Relaxed surfaces of CuGaO2 (R-3m)

Miller indices refer to the conventional cell with roughly a = 3.0 Å, c = 17.2 Å. A slab's termination, or an adsorbate's site, needn't be the most stable one. Unless it was free, the lattice is the bulk crystal's, which may come from another functional.

A (01-12) slab (3 Cu, 3 Ga and 6 O atoms), relaxed in r2SCAN:
12
Lattice="2.9661 0 0 0 5.9673 0 0 0 20.1232" pbc="T T F"
O 0 2.741 7.106
Cu 0 4.512 7.648
Ga 1.483 1.717 7.676
O 0 0.368 8.045
O 1.483 1.977 9.604
Ga 0 0.772 10.062
Cu 1.483 3.756 10.062
O 1.483 5.535 10.519
O 0 1.177 12.078
Ga 1.483 5.795 12.447
Cu 0 2.999 12.475
O 0 4.771 13.018

A (01-12) slab with CO added as an adsorbate (1 C, 6 Cu, 6 Ga and 13 O atoms), relaxed in r2SCAN with the first 14 atoms held:
26
Lattice="5.9321 0 0 0 5.9673 0 0 0 20.1232" pbc="T T F"
O 0 2.741 5.856
O 2.966 2.741 5.856
Ga 1.483 1.717 6.426
Ga 4.449 1.717 6.426
Cu 0 4.512 6.398
Cu 2.966 4.512 6.398
O 0 0.368 6.795
O 2.966 0.368 6.795
O 1.483 1.977 8.354
O 4.449 1.977 8.354
Ga 0 0.772 8.812
Ga 2.966 0.772 8.812
Cu 1.483 3.756 8.812
Cu 4.449 3.756 8.812
O 1.483 5.531 9.256
O 4.449 5.536 9.294
O 0.017 1.187 10.807
O 2.949 1.187 10.807
Cu 0.019 3.007 11.213
Cu 2.948 3.007 11.214
Ga 1.483 5.791 11.174
Ga 4.449 5.846 11.252
O 0.006 4.772 11.768
O 2.961 4.772 11.769
C 4.455 0.864 13.422
O 4.464 1.154 14.509

A (01-12) slab with CO added as an adsorbate (1 C, 6 Cu, 6 Ga and 13 O atoms), relaxed in r2SCAN with the first 14 atoms held:
26
Lattice="5.9321 0 0 0 5.9673 0 0 0 20.1232" pbc="T T F"
O 0 2.741 5.856
O 2.966 2.741 5.856
Ga 1.483 1.717 6.426
Ga 4.449 1.717 6.426
Cu 0 4.512 6.398
Cu 2.966 4.512 6.398
O 0 0.368 6.795
O 2.966 0.368 6.795
O 1.483 1.977 8.354
O 4.449 1.977 8.354
Ga 0 0.772 8.812
Ga 2.966 0.772 8.812
Cu 1.483 3.756 8.812
Cu 4.449 3.756 8.812
O 1.482 5.526 9.256
O 4.453 5.528 9.255
O 0 1.15 10.83
O 2.963 1.139 10.827
Cu 5.924 2.961 11.237
Ga 1.512 5.747 11.184
Ga 4.435 5.764 11.182
O 0.005 4.735 11.749
O 2.98 4.703 11.738
Cu 3.337 2.776 11.973
C 4.014 2.438 13.615
O 4.494 2.365 14.645

A (01-12) slab with CO added as an adsorbate (1 C, 6 Cu, 6 Ga and 13 O atoms), relaxed in r2SCAN with the first 14 atoms held:
26
Lattice="5.9321 0 0 0 5.9673 0 0 0 20.1232" pbc="T T F"
O 0 2.741 5.856
O 2.966 2.741 5.856
Ga 1.483 1.717 6.426
Ga 4.449 1.717 6.426
Cu 0 4.512 6.398
Cu 2.966 4.512 6.398
O 0 0.368 6.795
O 2.966 0.368 6.795
O 1.483 1.977 8.354
O 4.449 1.977 8.354
Ga 0 0.772 8.812
Ga 2.966 0.772 8.812
Cu 1.483 3.756 8.812
Cu 4.449 3.756 8.812
O 1.483 5.531 9.273
O 4.449 5.527 9.263
O 2.972 1.178 10.803
O 5.926 1.178 10.803
Ga 1.483 5.825 11.204
Ga 4.449 5.804 11.19
Cu 0.048 2.988 11.354
Cu 2.917 2.988 11.356
O 2.966 4.8 11.788
O 5.931 4.8 11.786
C 1.488 2.608 13.038
O 1.489 3.097 14.071
